Relaxed point defects in Te5AlCuMg3 (P3m1)

Each is one defect in a periodic cell, named by the atoms that it adds and removes. Nearby atoms may have rearranged, and its site needn't be the most stable one. Unless it was free, the lattice is the bulk crystal's, which may come from another functional.

Ni in place of one Cu atom (Al7Cu6Mg21NiTe35, charge +1), relaxed in r2SCAN+rVV10:
70
Lattice="8.4455 7.314 0 -2.1114 10.9711 0 0 0 17.2026" pbc="T T T"
Al 2.051 3.667 2.336
Al 0.013 7.324 2.338
Al 4.199 7.301 2.322
Al 8.432 7.302 2.322
Al 2.101 10.928 2.345
Al 6.31 10.931 2.34
Al 4.204 14.656 2.358
Te -0.022 2.412 3.488
Te 2.102 6.087 3.49
Te 6.32 6.11 3.495
Te -0.011 9.746 3.497
Te 4.214 9.722 3.502
Te 2.082 13.399 3.478
Te 6.335 13.399 3.479
Cu 2.072 13.388 6.349
Cu 6.454 13.382 6.379
Te 0.096 4.693 6.692
Te 4.241 12.103 6.712
Te 6.333 15.919 6.734
Te 4.239 4.954 6.767
Te 2.098 8.485 6.772
Te -0.136 12.187 6.815
Te 6.409 8.567 6.859
Cu 2.078 6.053 7.703
Cu 0.035 9.723 7.693
Cu 4.225 9.699 7.679
Cu 6.35 6.062 7.759
Ni -0.014 2.464 7.918
Mg 4.193 14.424 8.54
Mg -0.214 7.176 8.564
Mg 2.08 11.164 8.638
Mg 2.298 3.539 8.693
Mg 6.371 11.123 8.679
Mg 4.202 7.33 8.833
Mg 8.437 7.337 8.865
Te 6.294 13.425 10.348
Te 2.068 6.067 10.384
Te 6.321 6.081 10.43
Te -0.002 9.748 10.39
Te 4.207 9.79 10.39
Te 2.151 13.414 10.388
Te 0.003 2.474 10.459
Mg -0.017 7.298 12.13
Mg 2.109 10.968 12.146
Mg 2.148 3.636 12.176
Mg 4.225 7.321 12.181
Mg -2.088 10.97 12.199
Mg 6.337 10.97 12.152
Mg 4.237 14.615 12.173
Te 2.106 8.524 13.745
Te 0.009 4.87 13.759
Te 4.235 4.868 13.766
Te 6.341 8.532 13.763
Te 0.024 12.177 13.778
Te 4.23 12.178 13.764
Te 6.343 15.83 13.763
Mg 0.004 2.438 15.566
Mg 2.109 6.082 15.559
Mg 6.344 6.085 15.566
Mg 0.019 9.74 15.574
Mg 4.23 9.74 15.562
Mg 2.128 13.402 15.575
Mg 6.342 13.392 15.561
Te 2.122 3.646 17.01
Te -0.001 7.3 17.011
Te 4.22 7.298 16.994
Te -2.102 10.964 16.996
Te 2.124 10.967 17.017
Te 6.335 10.967 17.015
Te 4.234 14.619 17.028

Ni in place of one Cu atom (Al7Cu6Mg21NiTe35, charge +3, atomic moments summing to 1.7 μB), relaxed in r2SCAN+rVV10:
70
Lattice="8.4455 7.314 0 -2.1114 10.9711 0 0 0 17.2026" pbc="T T T"
Al 2.143 3.683 2.435
Al 0.001 7.319 2.423
Al 4.222 7.317 2.417
Al 2.106 10.974 2.417
Al 6.301 10.991 2.437
Al 4.218 14.631 2.411
Al 6.337 18.251 2.43
Te 0.009 2.433 3.569
Te 2.119 6.109 3.6
Te 6.333 6.085 3.586
Te 4.217 9.745 3.59
Te 0.014 9.751 3.599
Te 2.126 13.404 3.592
Te 6.333 13.424 3.588
Ni -0.025 2.449 6.123
Cu 6.378 6.026 6.198
Cu 2.151 6.076 6.221
Cu 4.288 9.701 6.212
Cu 0.056 9.76 6.235
Cu 2.144 13.37 6.216
Cu 6.363 13.379 6.213
Te 0.039 4.825 6.944
Te 6.416 8.478 6.948
Te -0.051 12.229 6.928
Te 4.25 4.851 7.015
Te 2.154 8.517 7.019
Te 4.245 12.145 7.021
Te 6.392 15.816 7.011
Mg 2.084 3.669 8.923
Mg 4.147 7.279 8.93
Mg 8.42 7.325 8.928
Mg -0.021 7.402 8.934
Mg 2.139 10.963 8.918
Mg 6.303 10.983 8.911
Mg 4.196 14.64 8.904
Te -0.023 2.449 10.493
Te 2.057 6.091 10.491
Te 6.312 6.11 10.486
Te 4.228 9.731 10.488
Te -0.005 9.802 10.492
Te 2.086 13.402 10.478
Te 6.332 13.418 10.474
Mg 2.098 3.651 12.28
Mg -0.019 7.313 12.283
Mg 4.212 7.311 12.284
Mg 8.429 7.325 12.281
Mg 2.101 10.978 12.281
Mg 6.33 10.974 12.277
Mg 4.213 14.635 12.268
Te -0.009 4.874 13.901
Te 4.213 4.872 13.886
Te 2.098 8.534 13.883
Te 6.323 8.533 13.9
Te -0.011 12.194 13.9
Te 4.215 12.192 13.878
Te 6.325 15.851 13.883
Mg -0.004 2.447 15.634
Mg 2.105 6.099 15.634
Mg 6.336 6.105 15.637
Mg -0.005 9.758 15.633
Mg 4.218 9.756 15.631
Mg 2.103 13.415 15.634
Mg 6.333 13.41 15.633
Te 0.002 0.017 17.133
Te 2.103 3.659 17.138
Te -0.006 7.322 17.123
Te 4.22 7.316 17.119
Te 2.107 10.975 17.118
Te 6.334 10.972 17.139
Te 4.221 14.633 17.113

Ni in place of one Cu atom (Al7Cu6Mg21NiTe35, charge -1), relaxed in r2SCAN+rVV10:
70
Lattice="8.4455 7.314 0 -2.1114 10.9711 0 0 0 17.2026" pbc="T T T"
Al 0.003 0.002 2.401
Al 2.048 3.649 2.407
Al 0.002 7.344 2.407
Al 4.2 7.324 2.424
Al 2.088 10.908 2.396
Al 6.316 10.912 2.384
Al 4.192 14.645 2.398
Te 2.088 13.372 3.531
Te 6.319 13.387 3.514
Te -0.023 2.418 3.597
Te 2.1 6.086 3.591
Te 6.328 6.097 3.59
Te -0.021 9.746 3.608
Te 4.214 9.749 3.598
Cu 6.423 13.307 6.14
Cu 2.003 13.195 6.194
Cu 6.341 6.207 6.554
Cu 2.142 6.132 6.692
Te 0.051 4.7 6.817
Te 2.122 8.639 6.783
Te 6.382 8.69 6.845
Te 4.269 4.739 6.851
Te -0.174 12.106 6.861
Te 4.247 12.204 6.947
Te 6.346 15.773 6.888
Cu -0.014 9.673 7.828
Cu 4.211 9.739 7.823
Ni 0.015 2.432 8.03
Mg 0.056 7.037 8.516
Mg 4.252 7.168 8.534
Mg 2.019 11.205 8.642
Mg 4.314 14.594 8.636
Mg 2.24 3.603 8.66
Mg 8.24 7.275 8.696
Mg 6.4 11.092 8.79
Te 2.137 6.083 10.355
Te 6.305 6.072 10.406
Te 2.138 13.424 10.433
Te 6.385 13.426 10.422
Te -0.008 9.748 10.465
Te 4.216 9.763 10.463
Te 0.01 2.437 10.558
Mg 2.12 3.672 12.122
Mg 0.046 7.299 12.088
Mg 4.213 7.317 12.091
Mg 8.426 7.311 12.122
Mg 2.095 10.991 12.105
Mg 6.347 10.985 12.143
Mg 4.249 14.626 12.14
Te 0.016 4.897 13.843
Te 4.226 4.879 13.813
Te 2.117 8.534 13.813
Te 6.318 8.52 13.835
Te 0.011 12.188 13.843
Te 4.227 12.2 13.811
Te 6.339 15.848 13.813
Mg 0.002 2.436 15.559
Mg 2.117 6.106 15.581
Mg 6.338 6.102 15.565
Mg 4.224 9.736 15.573
Mg 0.003 9.76 15.568
Mg 2.1 13.413 15.566
Mg 6.336 13.418 15.564
Te 2.106 3.662 17.081
Te -0.002 7.322 17.078
Te 4.228 7.305 17.095
Te 8.443 7.313 17.075
Te 2.113 10.97 17.069
Te 6.333 10.972 17.057
Te 4.215 14.636 17.07

Ni in place of one Cu atom (Al7Cu6Mg21NiTe35, atomic moments summing to 0.8 μB), loosely relaxed in r2SCAN+rVV10:
70
Lattice="8.4455 7.314 0 -2.1114 10.9711 0 0 0 17.2026" pbc="T T T"
Al 2.089 3.663 2.308
Al -0.019 7.326 2.31
Al 4.203 7.317 2.314
Al 8.427 7.327 2.308
Al 2.097 10.977 2.315
Al 6.322 10.978 2.31
Al 4.206 14.639 2.306
Te -0.01 2.442 3.476
Te 2.093 6.098 3.472
Te 6.328 6.1 3.471
Te -0.012 9.761 3.47
Te 4.216 9.754 3.469
Te 2.1 13.414 3.457
Te 6.321 13.417 3.463
Te 4.245 4.865 6.735
Te 2.111 8.486 6.735
Te 4.245 12.142 6.716
Te 6.356 15.814 6.746
Te 0.003 4.749 6.787
Te 6.43 8.554 6.778
Te -0.079 12.203 6.788
Cu 2.119 13.367 7.504
Cu 2.104 6.037 7.594
Cu 6.362 6.078 7.607
Cu 0.018 9.731 7.603
Cu 4.245 9.694 7.569
Cu 6.361 13.359 7.598
Ni 0.005 2.412 7.887
Mg 2.125 10.966 8.646
Mg 2.131 3.61 8.693
Mg 0.011 7.276 8.668
Mg 4.234 7.29 8.662
Mg -2.095 10.948 8.719
Mg 6.351 10.925 8.705
Mg 4.224 14.589 8.659
Te 2.117 6.071 10.371
Te 6.337 6.077 10.378
Te 0.012 9.731 10.376
Te 4.22 9.726 10.369
Te 2.12 13.393 10.366
Te 6.34 13.396 10.381
Te 0.005 2.431 10.458
Mg 2.115 3.639 12.13
Mg 0.007 7.302 12.114
Mg 4.22 7.305 12.113
Mg -2.102 10.964 12.13
Mg 2.118 10.965 12.109
Mg 6.341 10.951 12.119
Mg 4.222 14.616 12.117
Te -0.005 4.88 13.735
Te 4.226 4.868 13.72
Te 2.113 8.531 13.72
Te 6.327 8.517 13.734
Te 0.016 12.172 13.741
Te 4.231 12.182 13.715
Te 6.336 15.838 13.713
Mg -0.007 2.447 15.521
Mg 2.105 6.104 15.514
Mg 6.328 6.106 15.524
Mg -0.002 9.759 15.526
Mg 4.215 9.752 15.52
Mg 2.106 13.415 15.523
Mg 6.333 13.414 15.524
Te 2.107 3.668 16.966
Te -0.002 7.326 16.97
Te 4.209 7.318 16.971
Te 8.439 7.326 16.967
Te 2.111 10.981 16.975
Te 6.319 10.976 16.968
Te 4.214 14.637 16.965

Ni in place of one Cu atom (Al7Cu6Mg21NiTe35, charge +2, atomic moments summing to 0.9 μB), loosely relaxed in r2SCAN+rVV10:
70
Lattice="8.4455 7.314 0 -2.1114 10.9711 0 0 0 17.2026" pbc="T T T"
Al 2.053 3.671 2.331
Al 0.019 7.326 2.341
Al 4.209 7.305 2.32
Al 2.103 10.927 2.339
Al 6.312 10.929 2.339
Al 6.325 18.275 2.318
Al 4.209 14.66 2.379
Te -0.019 2.413 3.485
Te 2.11 6.089 3.495
Te 6.328 6.118 3.506
Te 4.217 9.722 3.506
Te -0.009 9.753 3.502
Te 2.078 13.396 3.484
Te 6.344 13.394 3.49
Cu 2.09 13.383 6.341
Cu 6.436 13.379 6.39
Te 0.107 4.753 6.741
Te 4.24 12.082 6.696
Te 6.338 15.915 6.738
Te 4.242 4.949 6.755
Te 2.118 8.497 6.761
Te -0.092 12.154 6.828
Te 6.376 8.53 6.895
Cu 2.104 6.077 7.711
Cu 0.046 9.705 7.695
Cu 4.223 9.693 7.702
Ni -0.005 2.43 7.798
Cu 6.347 6.03 7.765
Mg 4.194 14.402 8.549
Mg -0.197 7.197 8.614
Mg 2.331 3.552 8.684
Mg 2.108 11.127 8.684
Mg 6.354 11.145 8.663
Mg 4.202 7.319 8.861
Mg 6.331 18.262 8.882
Te 6.294 13.423 10.345
Te 0.001 2.482 10.376
Te 2.064 6.073 10.377
Te 6.31 6.069 10.425
Te 0.009 9.743 10.384
Te 4.214 9.79 10.392
Te 2.15 13.408 10.379
Mg 2.158 3.651 12.177
Mg -0.019 7.293 12.16
Mg 4.221 7.323 12.205
Mg -2.105 10.942 12.209
Mg 2.112 10.972 12.176
Mg 6.332 10.987 12.16
Mg 4.233 14.603 12.19
Te 0.01 4.861 13.741
Te 2.101 8.522 13.745
Te 6.344 8.543 13.735
Te 0.001 12.187 13.739
Te 4.241 4.87 13.762
Te 4.223 12.18 13.771
Te 6.338 15.821 13.763
Mg -0.004 2.445 15.572
Mg 2.102 6.087 15.567
Mg 6.343 6.088 15.581
Mg 0.013 9.744 15.578
Mg 4.224 9.747 15.57
Mg 2.124 13.416 15.585
Mg 6.332 13.399 15.579
Te 2.114 3.65 17.004
Te -0.007 7.305 17.012
Te 4.216 7.304 16.988
Te -2.099 10.975 16.989
Te 2.118 10.979 17.009
Te 6.332 10.97 17.012
Te 4.229 14.626 17.046
